Relaxed structures: P63/mmc Zr(10-11) on Fm-3m PbSe(100)

5 cells of Zr(10-11) on 5 of PbSe(100), with [11-2-3] along [001]; the film is strained by +4.3% and −4.4% in the plane and −0.2% along its normal. The learned potential PET-MAD placed the film on the substrate, for up to three pairs of terminations. DFT then relaxed up to 6 Å on each side of the interface, with the rest of the substrate held and the rest of the film rigid, and the same atoms of each slab alone.

The interface (Pb40Se40Zr50), relaxed in r2SCAN+rVV10:
130
Lattice="4.3452 4.3452 0 -13.0356 8.6904 0 0 0 48" pbc="T T F"
Pb -2.178 2.171 7.104
Pb 2.167 2.171 7.104
Se -4.348 4.338 7.083
Se -0.003 4.338 7.083
Pb -6.523 6.516 7.104
Pb -2.178 6.516 7.104
Se -8.693 8.683 7.083
Se -4.348 8.683 7.083
Pb -6.523 10.861 7.104
Se -8.693 13.028 7.083
Se -2.177 2.169 9.989
Se 2.168 2.169 9.989
Pb -4.349 4.345 9.981
Pb -0.003 4.345 9.981
Pb 4.342 4.345 9.981
Se -6.522 6.514 9.989
Se -2.177 6.514 9.989
Pb -8.694 8.69 9.981
Pb -4.349 8.69 9.981
Se -6.522 10.859 9.989
Se 0 0 13.19
Pb -2.173 2.173 13.19
Pb 2.173 2.173 13.19
Se -4.345 4.345 13.19
Se 0 4.345 13.19
Pb -6.518 6.518 13.19
Pb -2.173 6.518 13.19
Se -8.69 8.69 13.19
Se -4.345 8.69 13.19
Pb -6.518 10.863 13.19
Pb 0 0 16.263
Se -2.173 2.173 16.263
Se 2.173 2.173 16.263
Pb -4.345 4.345 16.263
Pb 0 4.345 16.263
Se -6.518 6.518 16.263
Se -2.173 6.518 16.263
Pb -8.69 8.69 16.263
Pb -4.345 8.69 16.263
Se -6.518 10.863 16.263
Se 0 0 19.335
Pb -2.173 2.173 19.335
Pb 2.173 2.173 19.335
Se -4.345 4.345 19.335
Se 0 4.345 19.335
Pb -6.518 6.518 19.335
Pb -2.173 6.518 19.335
Se -8.69 8.69 19.335
Se -4.345 8.69 19.335
Pb -6.518 10.863 19.335
Pb 0 0 22.408
Se -2.173 2.173 22.408
Se 2.173 2.173 22.408
Pb -4.345 4.345 22.408
Pb 0 4.345 22.408
Se -6.518 6.518 22.408
Se -2.173 6.518 22.408
Pb -8.69 8.69 22.408
Pb -4.345 8.69 22.408
Se -6.518 10.863 22.408
Pb -2.223 2.234 25.329
Pb 2.138 2.27 25.339
Se -0.016 0.028 25.378
Se -4.352 4.372 25.393
Se -0.007 4.391 25.399
Pb -6.51 6.618 25.362
Pb -2.176 6.615 25.367
Se -8.734 8.68 25.375
Se -4.423 8.656 25.352
Pb -6.57 10.933 25.384
Pb -2.135 4.891 28.456
Pb 2.588 5.441 28.535
Pb -9.508 6.489 28.484
Pb -2.606 8.838 28.45
Pb -9.989 10.161 28.504
Se -4.631 6.651 29.236
Se -0.025 7.062 29.248
Se -7.326 8.689 29.218
Se -7.939 12.406 29.239
Se 0.516 3.253 29.254
Zr -7.146 6.549 30.913
Zr -1.943 3.012 31.008
Zr -9.745 8.322 30.997
Zr -4.986 8.758 31.042
Zr 0.663 1.314 31.136
Zr -4.535 4.72 31.119
Zr -2.383 6.939 31.145
Zr 2.811 3.517 31.165
Zr 0.203 5.198 31.209
Zr -7.611 10.528 31.198
Zr -1.983 1.362 33.444
Zr -7.188 4.84 33.386
Zr -9.784 6.576 33.392
Zr -0.315 7.389 33.485
Zr -8.129 12.624 33.5
Zr -1.956 4.71 33.62
Zr -4.492 6.5 33.644
Zr -7.098 8.202 33.603
Zr -9.759 9.924 33.632
Zr 0.719 3.005 33.669
Zr 2.899 3.674 35.805
Zr 0.292 5.412 35.805
Zr -2.315 7.15 35.805
Zr -4.923 8.888 35.805
Zr -7.53 10.626 35.805
Zr -1.302 2.613 36.166
Zr -3.91 4.351 36.166
Zr -6.517 6.089 36.166
Zr -9.124 7.827 36.166
Zr -11.731 9.565 36.166
Zr 0.846 3.336 38.271
Zr -1.762 5.074 38.271
Zr -4.369 6.812 38.271
Zr -6.976 8.55 38.271
Zr -9.583 10.288 38.271
Zr -0.68 0.498 38.664
Zr -3.287 2.236 38.664
Zr -5.894 3.974 38.664
Zr -8.501 5.712 38.664
Zr -11.108 7.45 38.664
Zr -1.125 3.051 40.637
Zr -3.732 4.79 40.637
Zr -6.339 6.528 40.637
Zr -8.946 8.266 40.637
Zr -11.553 10.004 40.637
Zr 1.69 4.492 40.918
Zr -0.917 6.23 40.918
Zr -3.524 7.968 40.918
Zr -6.132 9.706 40.918
Zr -8.739 11.444 40.918

The strained slab of P63/mmc Zr(10-11) alone (Zr50), relaxed in r2SCAN+rVV10:
50
Lattice="4.3452 4.3452 0 -13.0356 8.6904 0 0 0 23.04" pbc="T T F"
Zr -0.097 1.685 6.563
Zr -2.667 3.435 6.586
Zr -5.305 5.166 6.566
Zr -7.899 6.905 6.575
Zr -10.502 8.649 6.58
Zr 2.692 3.182 6.873
Zr 0.096 4.939 6.86
Zr -2.524 6.665 6.875
Zr -5.122 8.403 6.865
Zr -7.734 10.149 6.866
Zr -2.099 1.438 8.865
Zr -4.694 3.195 8.854
Zr -7.311 4.918 8.863
Zr -9.917 6.66 8.86
Zr -12.518 8.405 8.856
Zr 0.698 2.982 9.2
Zr -1.89 4.732 9.215
Zr -4.513 6.458 9.209
Zr -7.114 8.201 9.206
Zr -9.716 9.941 9.215
Zr 2.863 3.675 11.34
Zr 0.256 5.413 11.34
Zr -2.352 7.152 11.34
Zr -4.959 8.89 11.34
Zr -7.566 10.628 11.34
Zr -1.339 2.615 11.701
Zr -3.946 4.353 11.701
Zr -6.553 6.091 11.701
Zr -9.16 7.829 11.701
Zr -11.767 9.567 11.701
Zr 0.81 3.338 13.806
Zr -1.798 5.076 13.806
Zr -4.405 6.814 13.806
Zr -7.012 8.552 13.806
Zr -9.619 10.29 13.806
Zr -0.716 0.5 14.199
Zr -3.323 2.238 14.199
Zr -5.93 3.976 14.199
Zr -8.537 5.714 14.199
Zr -11.144 7.452 14.199
Zr -1.161 3.053 16.172
Zr -3.768 4.791 16.172
Zr -6.375 6.529 16.172
Zr -8.982 8.267 16.172
Zr -11.589 10.005 16.172
Zr 1.654 4.494 16.453
Zr -0.954 6.232 16.453
Zr -3.561 7.97 16.453
Zr -6.168 9.708 16.453
Zr -8.775 11.446 16.453
